Relaxed point defects in Lu2O3 (Ia-3)

Each is one defect in a periodic cell, named by the atoms that it adds and removes. Nearby atoms may have rearranged, and its site needn't be the most stable one. Unless it was free, the lattice is the bulk crystal's, which may come from another functional.

One interstitial Mn atom (Lu32MnO48, net moment 3 μB), relaxed in r2SCAN with the lattice free:
81
Lattice="-10.3816 0.0005 -0.0005 0.0005 -10.3816 -0.0005 0.0005 0.0005 10.3816" pbc="T T T"
Lu -7.788 -7.447 0.006
Lu -2.593 -2.947 0.007
Lu -7.778 -2.253 0.076
O -6.655 -9.034 1.002
O -3.722 -6.542 1.004
O -8.916 -3.85 1.019
O -1.47 -1.354 1.012
O -1.01 -8.916 1.343
O -9.373 -6.661 1.344
O -4.18 -3.726 1.341
O -6.177 -1.451 1.358
O -3.839 -9.371 1.46
O -6.542 -6.211 1.464
O -1.351 -4.185 1.462
O -9.039 -1.009 1.489
Lu -5.184 -7.787 2.241
Lu -0.013 -2.6 2.248
Lu -7.434 -10.368 2.589
Lu -2.247 -10.378 2.588
Lu -8.136 -5.206 2.586
Lu -2.941 -5.197 2.588
Lu -0.003 -7.787 2.935
Lu -5.176 -2.593 2.929
O -9.028 -9.363 3.712
O -1.349 -6.204 3.716
O -6.531 -4.183 3.687
O -3.838 -1.008 3.715
O -6.197 -8.913 3.831
O -4.177 -6.659 3.833
O -9.393 -3.742 3.818
O -1.008 -1.467 3.835
O -1.466 -9.033 4.171
O -8.914 -6.54 4.174
O -3.718 -3.839 4.165
O -6.654 -1.342 4.157
Lu -7.792 -2.939 5.1
Lu -7.781 -8.127 5.169
Lu -2.594 -7.44 5.178
Lu -5.192 -5.182 5.182
Lu 0 -5.189 5.193
Lu -2.596 -2.246 5.17
Lu -10.371 0.001 5.186
Lu -5.192 -0.004 5.186
O -3.72 -9.03 6.191
O -6.639 -6.557 6.17
O -1.495 -3.85 6.192
O -8.914 -1.349 6.216
O -9.372 -8.885 6.524
O -1.017 -6.663 6.536
O -6.222 -3.725 6.532
O -4.163 -1.465 6.525
O -6.531 -9.356 6.648
O -3.841 -6.201 6.649
O -1.364 -0.988 6.634
O -9.032 -4.158 6.65
Lu -5.175 -7.789 7.428
Lu -0.082 -2.589 7.436
Lu -2.934 -10.368 7.775
Lu -8.127 -10.299 7.786
Lu -7.442 -5.275 7.771
Lu -2.253 -5.206 7.782
Mn -7.785 -2.596 7.779
Lu -0.012 -7.785 8.13
Lu -5.106 -2.603 8.122
O -1.347 -9.373 8.908
O -9.038 -6.218 8.909
O -3.824 -4.204 8.924
O -6.538 -1.034 8.908
O -4.17 -8.911 9.022
O -6.197 -6.688 9.033
O -1.025 -3.727 9.033
O -9.347 -1.467 9.026
O -6.656 -3.843 9.341
O -8.93 -9.016 9.387
O -1.467 -6.544 9.367
O -3.693 -1.342 9.366
Lu -2.594 -8.134 10.379
Lu -10.377 -5.188 10.371
Lu -5.198 -5.193 10.371
Lu -10.377 -0.009 10.376
Lu -5.188 -0.004 10.365
